Relaxed structures from a DFT study of one HF molecule on free-standing monolayer h-BN with a triangular nine-atom hole (six B and three N) whose 9 rim atoms each carry one H

They can include metastable forms, forms that only their symmetry keeps from distorting, and reference structures, such as a clean host or a free molecule. Many lattices were held, and may come from another functional. Learned potentials proposed many of the starting structures, and made any amorphous part.

A sheet (42 B, 1 F, 10 H and 45 N atoms), relaxed in r2SCAN+rVV10:
98
Lattice="14.9898 8.6544 0 -14.9898 8.6544 0 0 0 14" pbc="T T F"
H 1.92 16.187 5.503
H -11.892 9.824 5.845
N -12.37 7.157 6.133
N -11.07 9.323 6.147
H 0.48 14.127 6.209
B -11.125 7.906 6.288
N 1.343 13.651 6.429
B 2.569 14.377 6.413
B -9.936 10.095 6.596
N -9.937 7.196 6.677
N 3.791 13.695 6.744
B -9.948 5.759 6.821
B -8.699 7.928 6.839
N -8.705 9.371 6.814
N -9.989 11.525 6.832
B 1.267 12.267 6.831
N 2.518 11.55 6.943
B 3.774 12.259 6.92
H -2.489 1.956 6.966
B 3.758 3.603 7.018
N -8.718 5.046 7.046
N 3.755 5.053 7.012
N -7.467 7.209 7.039
B -7.472 10.098 6.992
B 2.512 10.11 7.046
N -7.486 11.539 7.027
B -8.741 12.254 6.977
N -2.486 2.949 7.132
N 6.247 5.042 7.08
N 1.256 5.072 7.118
B -7.467 5.766 7.118
B 2.506 5.782 7.071
B 5.001 5.771 7.052
N 0.011 7.238 7.146
N 2.506 7.228 7.074
N 5.002 7.215 7.1
B -6.224 7.937 7.128
B 3.756 7.942 7.085
B 1.259 7.956 7.098
N -6.228 9.379 7.108
N 1.258 9.402 7.074
N 3.758 9.386 7.089
B 0.012 10.135 7.121
B 5.009 10.101 7.13
N 5.016 11.543 7.075
N 0.013 11.59 7.102
B 6.268 12.26 7.145
N 0.013 2.931 7.208
N 2.509 2.944 7.232
B -1.232 3.627 7.177
B 1.256 3.628 7.196
N -1.234 5.074 7.212
B -2.484 5.785 7.248
B 0.011 5.794 7.159
B 7.489 5.763 7.227
N -4.979 7.219 7.228
N -2.483 7.231 7.227
B -3.732 7.947 7.224
B 6.248 7.933 7.208
B -1.236 7.959 7.187
N -3.733 9.39 7.211
N -1.234 9.405 7.187
N 6.251 9.377 7.223
B -4.984 10.105 7.186
B -2.487 10.118 7.223
N -4.992 11.545 7.238
B -6.244 12.261 7.186
H 0.027 1.921 7.256
B -3.738 3.608 7.329
N -6.227 5.045 7.265
N 8.737 5.044 7.291
N -3.734 5.058 7.318
B -4.979 5.776 7.283
N 7.488 7.206 7.306
H -13.401 7.886 7.269
B 7.497 10.095 7.342
N 7.507 11.54 7.31
N -2.49 11.558 7.303
H 2.495 1.956 7.432
B -6.226 3.6 7.366
B -3.747 12.268 7.366
B -1.239 12.285 7.367
N -4.981 2.875 7.509
B 9.973 5.759 7.502
B 8.726 7.924 7.503
N 8.729 9.37 7.515
N -3.767 13.697 7.548
N 9.957 7.192 7.657
F -14.105 8.386 7.715
B 9.965 10.091 7.73
N -1.302 13.676 7.718
B -2.533 14.407 7.806
H -0.445 14.158 7.947
B 11.175 7.896 7.994
N 11.103 9.32 8.147
N -2.595 15.806 8.108
H -1.73 16.299 8.285
H 11.912 9.81 8.497

A sheet (42 B, 1 F, 10 H and 45 N atoms), relaxed in r2SCAN+rVV10:
98
Lattice="14.9898 8.6544 0 -14.9898 8.6544 0 0 0 14" pbc="T T F"
H 1.901 16.194 5.503
H -11.909 9.825 5.844
N -12.386 7.157 6.125
N -11.087 9.323 6.147
H 0.465 14.127 6.186
B -11.142 7.906 6.283
N 1.328 13.65 6.404
B 2.553 14.377 6.395
B -9.953 10.095 6.594
N -9.954 7.196 6.671
N 3.775 13.695 6.726
B -9.964 5.759 6.811
B -8.716 7.928 6.835
N -8.722 9.37 6.812
N -10.005 11.525 6.829
B 1.251 12.266 6.806
N 2.502 11.549 6.917
B 3.758 12.258 6.899
H -2.505 1.956 6.973
B 3.742 3.603 7.014
B 6.233 3.599 6.969
N -8.734 5.046 7.039
N 3.739 5.052 7.004
B 4.985 5.771 7.038
N -7.484 7.208 7.036
N 1.242 9.402 7.049
B -7.488 10.098 6.986
B 2.496 10.109 7.021
N -7.502 11.539 7.019
N -2.503 2.95 7.138
N 6.231 5.042 7.068
N 1.24 5.072 7.11
B -7.484 5.766 7.114
B 2.49 5.781 7.06
N -0.005 7.238 7.131
N 2.49 7.227 7.056
N 4.986 7.215 7.081
B -6.24 7.937 7.124
B 3.74 7.941 7.064
B 1.242 7.955 7.079
N -6.245 9.379 7.101
N 3.743 9.385 7.065
B -0.004 10.135 7.098
B 4.993 10.1 7.11
N 5 11.543 7.057
N -0.003 11.59 7.077
B 6.251 12.259 7.134
N -0.004 2.932 7.214
N 2.493 2.945 7.232
B -1.249 3.627 7.181
B 1.24 3.628 7.196
N -1.25 5.074 7.211
B -2.501 5.785 7.246
B -0.005 5.794 7.151
B 7.474 5.763 7.213
N -4.996 7.219 7.225
N -2.499 7.231 7.219
B -3.748 7.947 7.217
B 6.232 7.933 7.191
B -1.252 7.958 7.172
N -3.749 9.389 7.198
N -1.249 9.405 7.169
N 6.235 9.377 7.207
B -5 10.105 7.175
B -2.503 10.118 7.206
N -5.008 11.545 7.225
B -6.26 12.261 7.175
H 0.009 1.922 7.267
B -3.755 3.608 7.332
N -6.244 5.045 7.264
N 8.721 5.044 7.277
N -3.751 5.058 7.32
B -4.996 5.776 7.283
N 7.472 7.206 7.292
H -13.429 7.847 7.283
B 7.481 10.095 7.332
N 7.49 11.54 7.303
N -2.506 11.558 7.283
B -1.254 12.285 7.345
H 2.482 1.957 7.436
B -3.763 12.268 7.35
B 8.747 12.255 7.364
B 9.957 5.759 7.488
B 8.709 7.923 7.492
N 8.712 9.369 7.508
N 9.992 11.529 7.511
N -3.783 13.697 7.532
N 9.941 7.191 7.645
F -14.151 8.309 7.742
B 9.948 10.09 7.727
N -1.316 13.676 7.697
B -2.548 14.407 7.789
H -0.459 14.159 7.924
B 11.159 7.895 7.983
N 12.381 7.152 8.092
N 11.086 9.318 8.143
H -1.743 16.298 8.268
H 11.894 9.807 8.497

A sheet (42 B, 1 F, 10 H and 45 N atoms), relaxed in r2SCAN+rVV10:
98
Lattice="14.9898 8.6544 0 -14.9898 8.6544 0 0 0 14" pbc="T T F"
H -11.892 9.809 5.489
H -13.244 7.646 5.716
N -11.085 9.32 5.843
N -12.379 7.153 5.897
B -11.158 7.897 6.006
H 0.459 14.161 6.071
B 2.548 14.41 6.205
N -9.941 7.194 6.347
F 14.11 8.378 6.283
B -9.948 10.093 6.262
N 1.316 13.679 6.298
B -9.957 5.762 6.508
B -8.709 7.926 6.501
N -8.712 9.372 6.482
N -9.993 11.532 6.478
N 3.782 13.7 6.464
H -2.482 1.958 6.584
B 6.242 3.603 6.627
B 3.762 12.271 6.647
H -0.012 1.924 6.742
B 3.754 3.611 6.656
N -8.722 5.047 6.722
N 6.242 5.048 6.731
N 3.749 5.061 6.67
B 2.499 5.787 6.746
B 4.995 5.779 6.71
N -7.472 7.209 6.705
H 13.409 7.88 6.736
B -7.481 10.098 6.66
N -7.491 11.543 6.689
N 2.505 11.561 6.713
B 1.254 12.289 6.651
N -2.494 2.947 6.785
N 0.002 2.934 6.792
N 2.502 2.952 6.849
B -1.241 3.631 6.814
B 1.248 3.63 6.816
N 1.249 5.077 6.785
B -7.474 5.766 6.787
B 0.004 5.797 6.849
N 2.498 7.234 6.774
N 4.995 7.222 6.77
B -6.232 7.936 6.807
B 3.747 7.95 6.777
B 1.251 7.962 6.823
N -6.236 9.38 6.787
N 1.248 9.408 6.826
N 3.748 9.393 6.797
B 2.501 10.122 6.789
B 4.998 10.108 6.824
N 5.007 11.548 6.774
B 6.259 12.264 6.827
N -6.232 5.045 6.938
N -1.241 5.075 6.896
B -2.491 5.784 6.947
B 7.483 5.769 6.884
N -4.987 7.218 6.92
N -2.491 7.231 6.946
N 0.004 7.241 6.867
B -3.741 7.944 6.936
B 6.239 7.94 6.875
B -1.243 7.959 6.921
N -3.743 9.388 6.933
N -1.243 9.405 6.948
N 6.243 9.382 6.901
B -4.994 10.103 6.887
B 0.003 10.138 6.898
N -5.001 11.546 6.939
N 0.002 11.593 6.92
B -6.252 12.262 6.862
H 2.505 1.958 7.015
B -6.234 3.602 7.039
B -3.743 3.606 7
N 8.733 5.049 6.96
N -3.74 5.055 7.006
B -4.986 5.774 6.968
N 7.482 7.211 6.966
B -2.497 10.113 6.977
B 7.487 10.101 7.02
N 7.501 11.542 6.987
N -2.503 11.552 7.08
B -3.759 12.261 7.1
B 9.962 5.762 7.192
B 8.713 7.93 7.172
N 8.719 9.373 7.198
N 10.003 11.528 7.185
B -1.252 12.27 7.192
N 9.951 7.198 7.338
N -3.777 13.698 7.276
B 9.95 10.098 7.419
N -1.329 13.653 7.595
B -2.555 14.379 7.609
B 11.138 7.908 7.729
H -0.466 14.13 7.815
N 12.383 7.159 7.886
N 11.083 9.325 7.869
H 11.905 9.826 8.174
H -1.905 16.192 8.511

A sheet (42 B, 1 F, 10 H and 45 N atoms), relaxed in r2SCAN+rVV10:
98
Lattice="14.9898 8.6544 0 -14.9898 8.6544 0 0 0 14" pbc="T T F"
F 0.776 1.128 5.433
H 0.427 1.888 5.911
H -13.216 7.667 5.909
H -11.943 9.805 5.887
N -12.375 7.156 6.141
N -11.116 9.334 6.227
H 0.464 14.139 6.22
B -11.165 7.904 6.316
B 2.552 14.407 6.413
N 1.323 13.666 6.458
N -9.948 7.196 6.649
B -9.97 10.094 6.635
N 3.783 13.697 6.7
B -9.96 5.761 6.778
B -8.719 7.927 6.815
N -8.727 9.373 6.819
B 1.255 12.281 6.827
N 4.985 2.877 6.872
N 2.507 11.556 6.917
B 3.764 12.268 6.876
B 6.236 3.602 6.981
N -8.724 5.046 7
N 3.749 5.063 7.048
N -7.478 7.209 7.002
N 1.247 9.406 7.038
N 3.749 9.392 7.047
B -7.492 10.097 6.978
B 2.502 10.119 7.01
N -7.5 11.541 7.015
N 5.008 11.547 7.027
H -2.488 1.951 7.059
B 3.76 3.616 7.089
N 6.237 5.047 7.073
N 1.252 5.076 7.134
B -7.479 5.767 7.078
B 0.005 5.801 7.141
B 2.505 5.793 7.081
B 4.996 5.781 7.051
N 0.002 7.239 7.107
N 2.498 7.235 7.053
N 4.995 7.223 7.073
B -6.239 7.937 7.09
B -1.247 7.961 7.142
B 1.25 7.963 7.064
B 3.749 7.951 7.054
N -6.243 9.379 7.075
N -1.246 9.404 7.148
B 0 10.139 7.09
B 5.001 10.108 7.085
N 0 11.591 7.09
B 6.259 12.263 7.099
N -2.485 2.948 7.213
B -1.247 3.639 7.214
N -6.235 5.045 7.235
N -1.241 5.075 7.188
B -2.498 5.788 7.215
B 7.481 5.767 7.206
N -4.991 7.219 7.186
N -2.494 7.23 7.181
B -3.745 7.947 7.18
B 6.241 7.94 7.174
N -3.747 9.388 7.169
N 6.244 9.382 7.183
B -4.999 10.104 7.151
B -2.5 10.117 7.189
N -5.006 11.544 7.211
B -6.258 12.26 7.165
N 0.016 2.922 7.26
B -6.237 3.603 7.347
B 1.274 3.647 7.285
N 8.726 5.044 7.27
N -3.743 5.057 7.299
B -4.992 5.777 7.251
N 7.48 7.21 7.277
B 7.489 10.099 7.31
N 7.5 11.542 7.276
N -2.505 11.554 7.285
B -3.762 12.264 7.349
N 2.514 2.967 7.375
B -3.751 3.611 7.354
B -1.253 12.279 7.365
H 2.524 1.965 7.497
B 9.96 5.757 7.489
B 8.715 7.925 7.481
N 8.72 9.372 7.496
N 10.001 11.531 7.52
N -3.782 13.692 7.545
N 9.944 7.19 7.647
H -0.005 2.007 7.696
B 9.951 10.09 7.736
N -1.32 13.663 7.746
B -2.55 14.394 7.831
B 11.153 7.889 8.016
H -0.454 14.133 7.966
N 11.081 9.314 8.175
N -2.623 15.791 8.158
H -1.768 16.279 8.382
H 11.872 9.8 8.567
